Relaxed point defects in CaNbB4 (P6/mmm)

Each is one defect in a periodic cell, named by the atoms that it adds and removes. Nearby atoms may have rearranged, and its site needn't be the most stable one. Unless it was free, the lattice is the bulk crystal's, which may come from another functional.

One interstitial B atom (B49Ca12Nb12), relaxed in r2SCAN with the lattice free:
73
Lattice="-3.1042 -5.3768 7.5901 -6.2085 0.0001 -7.5901 3.1042 -5.3767 -7.5902" pbc="T T T"
B -3.103 -5.378 -13.321
Nb -3.103 -5.378 -11.195
B -3.103 -7.188 -9.639
B -4.671 -6.283 -9.639
B -1.535 -6.283 -9.639
B -4.671 -4.473 -9.639
B -1.535 -4.473 -9.639
B -3.103 -3.567 -9.639
Ca -4.663 -8.08 -7.591
Ca -3.103 -5.378 -7.568
Ca 0.018 -5.378 -7.591
Ca -4.663 -2.675 -7.591
B -3.107 -8.964 -5.526
B -6.206 -7.175 -5.526
B -3.109 -7.173 -5.5
B 0.005 -7.167 -5.526
B -4.654 -6.281 -5.5
B -1.545 -6.27 -5.5
B -4.654 -4.475 -5.5
B -1.545 -4.486 -5.5
B -6.206 -3.581 -5.526
B -3.109 -3.583 -5.5
B 0.005 -3.589 -5.526
B -3.107 -1.792 -5.526
B -4.656 -9.859 -5.438
B -6.206 -8.964 -5.438
B 1.555 -6.273 -5.438
B 1.555 -4.483 -5.438
B -6.206 -1.792 -5.438
B -4.656 -0.897 -5.438
Nb -1.555 -8.058 -3.816
Nb -4.644 -8.047 -3.776
Nb -6.198 -5.378 -3.816
Nb -3.103 -5.378 -3.799
Nb -0.02 -5.378 -3.776
Nb -4.644 -2.708 -3.776
Nb -1.555 -2.697 -3.816
B -1.568 -9.846 -2.147
B -3.103 -8.956 -2.103
B 0 -8.941 -2.147
B -6.201 -7.167 -2.103
B -3.101 -7.169 -2.098
B -0.004 -7.166 -2.103
B -7.74 -6.283 -2.147
B -4.655 -6.272 -2.098
B -1.552 -6.275 -2.098
B -7.74 -4.473 -2.147
B -4.655 -4.483 -2.098
B -1.552 -4.481 -2.098
B -6.201 -3.588 -2.103
B -3.101 -3.586 -2.098
B -0.004 -3.589 -2.103
B -3.103 -1.8 -2.103
B 0 -1.815 -2.147
B -1.568 -0.909 -2.147
Ca -4.652 -8.061 0.004
Ca -1.546 -8.074 -0.009
Ca -6.216 -5.378 -0.009
Ca -3.103 -5.378 0.002
Ca -0.005 -5.378 0.004
Ca -4.652 -2.695 0.005
Ca -1.546 -2.682 -0.009
B -3.097 -7.173 2.083
B -4.661 -6.27 2.083
B -1.551 -6.281 2.083
B -4.661 -4.485 2.084
B -1.551 -4.475 2.084
B -3.097 -3.582 2.084
Nb -1.556 -8.057 3.802
Nb -6.196 -5.378 3.802
Nb -3.103 -5.378 3.765
Nb -1.556 -2.699 3.802
Ca -3.103 -5.378 7.169
